Relaxed structures: Ba4As2O

Films of Ba4As2O with (100) faces were cut to different thicknesses. Each has the bulk's composition, and bare surfaces. Indices refer to the conventional cell of the ordered crystal (I4mm). The in-plane lattice was held at the bulk's, and all atoms relaxed.

Ba4As2O (I4mm), relaxed in r2SCAN (VASP):
{"group": "I4mm", "cell": {"a": 5.13, "c": 17.558}, "sites": [["As", "2a", 0, 0, 0.1922], ["As", "2a", 0, 0, 0.463], ["Ba", "2a", 0, 0, 0.6449], ["Ba", "2a", 0, 0, 0.9995], ["Ba", "4b", 0, 0.5, 0.3275], ["O", "2a", 0, 0, 0.847]]}

The (100) surface of Ba4As2O (I4mm), 5.1 Å film, relaxed in r2SCAN (VASP):
14
Lattice="17.5572 0 0 0 5.1302 0 0 0 15.5283" pbc="T T F"
Ba 6.125 0 5.454
Ba 1.851 2.565 5.827
O 6.656 2.565 5.864
Ba 9.038 2.565 6.712
As 3.335 0 7.05
As 16.625 2.565 7.265
Ba 14.337 0 7.365
Ba 5.559 2.565 8.163
As 7.846 0 8.263
As 12.113 2.565 8.478
Ba 0.259 0 8.816
Ba 10.63 0 9.701
O 15.434 0 9.664
Ba 14.904 2.565 10.074

The (100) surface of Ba4As2O (I4mm), 5.1 Å film, relaxed in PBEsol (VASP):
14
Lattice="17.3891 0 0 0 5.0568 0 0 0 15.5283" pbc="T T F"
Ba 6.026 0 5.5
Ba 1.865 2.528 5.907
O 6.561 2.528 5.913
Ba 8.94 2.528 6.663
As 3.314 0 7.147
Ba 14.227 0 7.316
As 16.479 2.528 7.291
As 7.784 0 8.237
Ba 5.533 2.528 8.213
As 12.009 2.528 8.381
Ba 0.245 0 8.865
Ba 10.559 0 9.622
O 15.256 0 9.615
Ba 14.72 2.528 10.029

The (100) surface of Ba4As2O (I4mm), 7.6 Å film, relaxed in r2SCAN (VASP):
21
Lattice="17.5572 0 0 0 5.1302 0 0 0 18.0565" pbc="T T F"
Ba 14.43 0 6.123
Ba 5.915 0 6.37
O 6.433 2.565 6.521
As 12.191 2.565 6.677
As 16.805 2.565 6.706
Ba 2.198 2.565 6.805
Ba 9.023 2.565 6.881
As 3.363 0 9.028
As 8.112 0 9.028
Ba 11.767 0 9.028
O 14.488 0 9.028
Ba 17.13 0 9.028
Ba 5.72 2.565 9.028
Ba 14.445 2.565 9.028
Ba 9.023 2.565 11.175
Ba 2.198 2.565 11.252
As 12.191 2.565 11.38
As 16.805 2.565 11.35
O 6.433 2.565 11.535
Ba 5.915 0 11.687
Ba 14.43 0 11.933

The (100) surface of Ba4As2O (I4mm), 7.6 Å film, relaxed in PBEsol (VASP):
21
Lattice="17.3891 0 0 0 5.0568 0 0 0 18.0565" pbc="T T F"
Ba 14.309 0 6.185
Ba 5.843 0 6.376
O 6.385 2.528 6.552
As 12.085 2.528 6.717
As 16.633 2.528 6.739
Ba 2.197 2.528 6.85
Ba 8.913 2.528 6.914
As 3.321 0 9.028
As 8.012 0 9.028
Ba 11.643 0 9.028
O 14.361 0 9.028
Ba 16.987 0 9.028
Ba 5.65 2.528 9.028
Ba 14.31 2.528 9.028
Ba 8.913 2.528 11.143
Ba 2.197 2.528 11.206
As 12.085 2.528 11.339
As 16.633 2.528 11.317
O 6.385 2.528 11.504
Ba 5.843 0 11.681
Ba 14.309 0 11.871

The (100) surface of Ba4As2O (I4mm), 10.1 Å film, relaxed in r2SCAN (VASP):
28
Lattice="17.5572 0 0 0 5.1302 0 0 0 20.5848" pbc="T T F"
Ba 6.001 0 5.773
O 6.537 2.565 5.92
Ba 2.066 2.565 6.49
Ba 9.071 2.565 6.521
Ba 14.494 0 6.817
As 16.736 2.565 7.349
As 12.164 2.565 7.443
As 3.43 0 8.015
As 8.113 0 8.389
Ba 5.741 2.565 8.407
Ba 11.346 0 9.251
Ba 17.397 0 9.337
O 14.732 0 9.453
Ba 14.44 2.565 9.678
Ba 5.661 0 10.907
O 5.953 2.565 11.132
Ba 8.619 2.565 11.247
Ba 2.567 2.565 11.334
Ba 14.519 0 12.178
As 16.892 2.565 12.196
As 12.209 2.565 12.57
As 3.386 0 13.142
As 7.958 0 13.235
Ba 5.716 2.565 13.768
Ba 0.293 0 14.064
Ba 10.845 0 14.095
O 15.316 0 14.665
Ba 14.779 2.565 14.812

The (100) surface of Ba4As2O (I4mm), 10.1 Å film, relaxed in PBEsol (VASP):
28
Lattice="17.3891 0 0 0 5.0568 0 0 0 20.5848" pbc="T T F"
Ba 5.938 0 5.784
O 6.5 2.528 5.943
Ba 2.033 2.528 6.533
Ba 8.993 2.528 6.532
Ba 14.361 0 6.933
As 16.578 2.528 7.454
As 12.033 2.528 7.559
As 3.399 0 8.015
As 8.024 0 8.368
Ba 5.691 2.528 8.391
Ba 11.186 0 9.333
Ba 17.244 0 9.412
O 14.635 0 9.497
Ba 14.293 2.528 9.755
Ba 5.599 0 10.829
O 5.94 2.528 11.087
Ba 8.549 2.528 11.172
Ba 2.491 2.528 11.252
Ba 14.386 0 12.194
As 16.719 2.528 12.217
As 12.093 2.528 12.569
As 3.338 0 13.025
As 7.883 0 13.13
Ba 5.667 2.528 13.651
Ba 0.299 0 14.053
Ba 10.727 0 14.052
O 15.195 0 14.642
Ba 14.632 2.528 14.801

The (100) surface of Ba4As2O (I4mm), 12.6 Å film, relaxed in r2SCAN (VASP):
35
Lattice="17.5572 0 0 0 5.1302 0 0 0 23.1131" pbc="T T F"
Ba 14.445 0 6.155
Ba 5.92 0 6.341
O 6.399 2.565 6.41
Ba 2.288 2.565 6.837
As 12.167 2.565 6.764
As 16.881 2.565 6.786
Ba 9 2.565 6.871
As 3.396 0 8.818
As 8.095 0 8.93
Ba 11.614 0 8.948
O 14.561 0 8.865
Ba 17.291 0 8.964
Ba 5.764 2.565 8.952
Ba 14.457 2.565 8.97
Ba 5.779 0 11.557
Ba 14.466 0 11.557
Ba 2.423 2.565 11.557
O 6.122 2.565 11.557
Ba 8.888 2.565 11.557
As 12.147 2.565 11.557
As 16.906 2.565 11.557
Ba 17.291 0 14.149
Ba 14.457 2.565 14.143
As 8.095 0 14.183
Ba 11.614 0 14.165
O 14.561 0 14.248
Ba 5.764 2.565 14.161
As 3.396 0 14.295
Ba 9 2.565 16.242
Ba 2.288 2.565 16.276
As 12.167 2.565 16.349
As 16.881 2.565 16.327
O 6.399 2.565 16.703
Ba 5.92 0 16.772
Ba 14.445 0 16.958

The (100) surface of Ba4As2O (I4mm), 12.6 Å film, relaxed in PBEsol (VASP):
35
Lattice="17.3891 0 0 0 5.0568 0 0 0 23.1131" pbc="T T F"
Ba 14.322 0 6.244
Ba 5.851 0 6.404
O 6.372 2.528 6.486
As 12.063 2.528 6.842
Ba 2.263 2.528 6.897
Ba 8.907 2.528 6.945
As 16.707 2.528 6.865
As 3.355 0 8.863
O 14.441 0 8.881
As 8.004 0 8.968
Ba 11.492 0 8.993
Ba 17.13 0 9.016
Ba 5.698 2.528 8.986
Ba 14.308 2.528 9.029
Ba 5.707 0 11.557
Ba 14.333 0 11.557
Ba 2.392 2.528 11.557
O 6.116 2.528 11.557
Ba 8.784 2.528 11.557
As 12.032 2.528 11.557
As 16.733 2.528 11.557
As 8.004 0 14.145
Ba 11.492 0 14.12
Ba 17.13 0 14.097
Ba 5.698 2.528 14.127
Ba 14.308 2.528 14.085
O 14.441 0 14.232
As 3.355 0 14.251
Ba 2.263 2.528 16.216
Ba 8.907 2.528 16.168
As 16.707 2.528 16.248
As 12.063 2.528 16.271
O 6.372 2.528 16.627
Ba 5.851 0 16.709
Ba 14.322 0 16.869
